Relaxed surfaces of W32N35Mo2 (Cmmm)

Miller indices refer to the conventional cell with roughly a = 4.1 Å, b = 94.5 Å, c = 4.1 Å. A slab's termination, or an adsorbate's site, needn't be the most stable one. Unless it was free, the lattice is the bulk crystal's, which may come from another functional.

A (010) slab (2 Mo, 35 N and 32 W atoms), relaxed in r2SCAN:
69
Lattice="4.0901 0 0 0 4.1066 0 0 0 59.9398" pbc="T T F"
N 2.045 0 7.418
N 0 2.053 7.419
W 0 0 7.53
W 2.045 0 9.386
W 0 2.053 9.383
N 2.045 2.053 9.525
N 2.045 0 11.546
N 0 2.053 11.546
W 0 0 11.559
W 2.045 0 13.562
W 0 2.053 13.561
N 2.045 2.053 13.599
W 0 0 15.642
N 2.045 0 15.64
N 0 2.053 15.64
W 2.045 0 17.685
W 0 2.053 17.684
N 2.045 2.053 17.695
Mo 0 0 19.727
N 2.045 0 19.728
N 0 2.053 19.728
W 2.045 0 21.76
W 0 2.053 21.76
N 2.045 2.053 21.762
W 0 0 23.814
N 2.045 0 23.819
N 0 2.053 23.819
W 2.045 0 25.867
W 0 2.053 25.867
N 2.045 2.053 25.869
W 0 0 27.919
N 2.045 0 27.919
N 0 2.053 27.919
W 2.045 0 29.97
W 0 2.053 29.97
N 2.045 2.053 29.97
W 0 0 32.021
N 2.045 0 32.021
N 0 2.053 32.021
W 2.045 0 34.073
W 0 2.053 34.073
N 2.045 2.053 34.071
W 0 0 36.125
N 2.045 0 36.121
N 0 2.053 36.121
W 2.045 0 38.18
W 0 2.053 38.18
N 2.045 2.053 38.178
Mo 0 0 40.213
N 2.045 0 40.212
N 0 2.053 40.212
N 2.045 2.053 42.244
W 2.045 0 42.255
W 0 2.053 42.255
W 0 0 44.298
N 2.045 0 44.3
N 0 2.053 44.3
N 2.045 2.053 46.34
W 2.045 0 46.378
W 0 2.053 46.379
W 0 0 48.38
N 2.045 0 48.394
N 0 2.053 48.393
N 2.045 2.053 50.415
W 2.045 0 50.553
W 0 2.053 50.557
W 0 0 52.41
N 2.045 0 52.522
N 0 2.053 52.521

A (010) slab with O added as an adsorbate (4 Mo, 70 N, 1 O and 64 W atoms), relaxed in r2SCAN with the first 126 atoms held:
139
Lattice="4.0901 4.1066 0 -4.0901 4.1066 0 0 0 59.9398" pbc="T T F"
N 0 2.053 6.169
N -2.045 4.107 6.168
N 2.045 4.107 6.168
N 0 6.16 6.169
W 0 0 6.28
W 0 4.107 6.28
W 0 2.053 8.133
W -2.045 4.107 8.136
W 2.045 4.107 8.136
W 0 6.16 8.133
N -2.045 2.053 8.275
N 2.045 2.053 8.275
W 0 0 10.309
N 0 2.053 10.296
N -2.045 4.107 10.296
W 0 4.107 10.309
N 2.045 4.107 10.296
N 0 6.16 10.296
N -2.045 2.053 12.349
W 0 2.053 12.311
N 2.045 2.053 12.349
W -2.045 4.107 12.312
W 2.045 4.107 12.312
W 0 6.16 12.311
W 0 0 14.392
N 0 2.053 14.39
N -2.045 4.107 14.39
W 0 4.107 14.392
N 2.045 4.107 14.39
N 0 6.16 14.39
N -2.045 2.053 16.445
W 0 2.053 16.434
N 2.045 2.053 16.445
W -2.045 4.107 16.435
W 2.045 4.107 16.435
W 0 6.16 16.434
Mo 0 0 18.477
N 0 2.053 18.478
N -2.045 4.107 18.478
Mo 0 4.107 18.477
N 2.045 4.107 18.478
N 0 6.16 18.478
N -2.045 2.053 20.512
W 0 2.053 20.51
N 2.045 2.053 20.512
W -2.045 4.107 20.51
W 2.045 4.107 20.51
W 0 6.16 20.51
W 0 0 22.564
N 0 2.053 22.569
N -2.045 4.107 22.569
W 0 4.107 22.564
N 2.045 4.107 22.569
N 0 6.16 22.569
N -2.045 2.053 24.619
W 0 2.053 24.617
N 2.045 2.053 24.619
W -2.045 4.107 24.617
W 2.045 4.107 24.617
W 0 6.16 24.617
W 0 0 26.669
N 0 2.053 26.669
N -2.045 4.107 26.669
W 0 4.107 26.669
N 2.045 4.107 26.669
N 0 6.16 26.669
N -2.045 2.053 28.72
W 0 2.053 28.72
N 2.045 2.053 28.72
W -2.045 4.107 28.72
W 2.045 4.107 28.72
W 0 6.16 28.72
W 0 0 30.771
N 0 2.053 30.771
N -2.045 4.107 30.771
W 0 4.107 30.771
N 2.045 4.107 30.771
N 0 6.16 30.771
N -2.045 2.053 32.821
W 0 2.053 32.823
N 2.045 2.053 32.821
W -2.045 4.107 32.823
W 2.045 4.107 32.823
W 0 6.16 32.823
W 0 0 34.875
N 0 2.053 34.871
N -2.045 4.107 34.871
W 0 4.107 34.875
N 2.045 4.107 34.871
N 0 6.16 34.871
N -2.045 2.053 36.928
W 0 2.053 36.93
N 2.045 2.053 36.928
W -2.045 4.107 36.93
W 2.045 4.107 36.93
W 0 6.16 36.93
Mo 0 0 38.963
N 0 2.053 38.962
N -2.045 4.107 38.962
Mo 0 4.107 38.963
N 2.045 4.107 38.962
N 0 6.16 38.962
N -2.045 2.053 40.994
W 0 2.053 41.005
N 2.045 2.053 40.994
W -2.045 4.107 41.005
W 2.045 4.107 41.005
W 0 6.16 41.005
W 0 0 43.048
N 0 2.053 43.05
N -2.045 4.107 43.05
W 0 4.107 43.048
N 2.045 4.107 43.05
N 0 6.16 43.05
N -2.045 2.053 45.09
W 0 2.053 45.129
N 2.045 2.053 45.09
W -2.045 4.107 45.128
W 2.045 4.107 45.128
W 0 6.16 45.129
W 0 0 47.13
N 0 2.053 47.143
N -2.045 4.107 47.144
W 0 4.107 47.13
N 2.045 4.107 47.144
N 0 6.16 47.143
N -2.045 6.157 49.195
N 2.045 6.157 49.195
W 0 2.129 49.278
W -1.975 4.105 49.271
W 1.975 4.106 49.271
W 0 6.081 49.271
N 0.002 2.006 51.219
N -2.089 4.103 51.218
W 0.001 4.12 51.184
N 2.089 4.107 51.219
N -0.002 6.199 51.222
W 0.001 0.005 51.734
O 0.002 0.006 53.424

A (010) slab (4 Mo, 70 N and 64 W atoms), relaxed in r2SCAN with the first 126 atoms held:
138
Lattice="4.0901 4.1066 0 -4.0901 4.1066 0 0 0 59.9398" pbc="T T F"
N 0 2.053 6.169
N -2.045 4.107 6.168
N 2.045 4.107 6.168
N 0 6.16 6.169
W 0 0 6.28
W 0 4.107 6.28
W 0 2.053 8.133
W -2.045 4.107 8.136
W 2.045 4.107 8.136
W 0 6.16 8.133
N -2.045 2.053 8.275
N 2.045 2.053 8.275
W 0 0 10.309
N 0 2.053 10.296
N -2.045 4.107 10.296
W 0 4.107 10.309
N 2.045 4.107 10.296
N 0 6.16 10.296
N -2.045 2.053 12.349
W 0 2.053 12.311
N 2.045 2.053 12.349
W -2.045 4.107 12.312
W 2.045 4.107 12.312
W 0 6.16 12.311
W 0 0 14.392
N 0 2.053 14.39
N -2.045 4.107 14.39
W 0 4.107 14.392
N 2.045 4.107 14.39
N 0 6.16 14.39
N -2.045 2.053 16.445
W 0 2.053 16.434
N 2.045 2.053 16.445
W -2.045 4.107 16.435
W 2.045 4.107 16.435
W 0 6.16 16.434
Mo 0 0 18.477
N 0 2.053 18.478
N -2.045 4.107 18.478
Mo 0 4.107 18.477
N 2.045 4.107 18.478
N 0 6.16 18.478
N -2.045 2.053 20.512
W 0 2.053 20.51
N 2.045 2.053 20.512
W -2.045 4.107 20.51
W 2.045 4.107 20.51
W 0 6.16 20.51
W 0 0 22.564
N 0 2.053 22.569
N -2.045 4.107 22.569
W 0 4.107 22.564
N 2.045 4.107 22.569
N 0 6.16 22.569
N -2.045 2.053 24.619
W 0 2.053 24.617
N 2.045 2.053 24.619
W -2.045 4.107 24.617
W 2.045 4.107 24.617
W 0 6.16 24.617
W 0 0 26.669
N 0 2.053 26.669
N -2.045 4.107 26.669
W 0 4.107 26.669
N 2.045 4.107 26.669
N 0 6.16 26.669
N -2.045 2.053 28.72
W 0 2.053 28.72
N 2.045 2.053 28.72
W -2.045 4.107 28.72
W 2.045 4.107 28.72
W 0 6.16 28.72
W 0 0 30.771
N 0 2.053 30.771
N -2.045 4.107 30.771
W 0 4.107 30.771
N 2.045 4.107 30.771
N 0 6.16 30.771
N -2.045 2.053 32.821
W 0 2.053 32.823
N 2.045 2.053 32.821
W -2.045 4.107 32.823
W 2.045 4.107 32.823
W 0 6.16 32.823
W 0 0 34.875
N 0 2.053 34.871
N -2.045 4.107 34.871
W 0 4.107 34.875
N 2.045 4.107 34.871
N 0 6.16 34.871
N -2.045 2.053 36.928
W 0 2.053 36.93
N 2.045 2.053 36.928
W -2.045 4.107 36.93
W 2.045 4.107 36.93
W 0 6.16 36.93
Mo 0 0 38.963
N 0 2.053 38.962
N -2.045 4.107 38.962
Mo 0 4.107 38.963
N 2.045 4.107 38.962
N 0 6.16 38.962
N -2.045 2.053 40.994
W 0 2.053 41.005
N 2.045 2.053 40.994
W -2.045 4.107 41.005
W 2.045 4.107 41.005
W 0 6.16 41.005
W 0 0 43.048
N 0 2.053 43.05
N -2.045 4.107 43.05
W 0 4.107 43.048
N 2.045 4.107 43.05
N 0 6.16 43.05
N -2.045 2.053 45.09
W 0 2.053 45.129
N 2.045 2.053 45.09
W -2.045 4.107 45.128
W 2.045 4.107 45.128
W 0 6.16 45.129
W 0 0 47.13
N 0 2.053 47.143
N -2.045 4.107 47.144
W 0 4.107 47.13
N 2.045 4.107 47.144
N 0 6.16 47.143
N -2.045 6.158 49.165
N 2.045 6.158 49.165
W 0.001 2.051 49.306
W -2.045 4.104 49.302
W 2.046 4.106 49.302
W -0.001 6.158 49.305
W 0.001 0.002 51.161
W 0.001 4.109 51.16
N 0.001 2.051 51.271
N -2.045 4.104 51.271
N 2.046 4.104 51.271
N 0.001 6.157 51.27
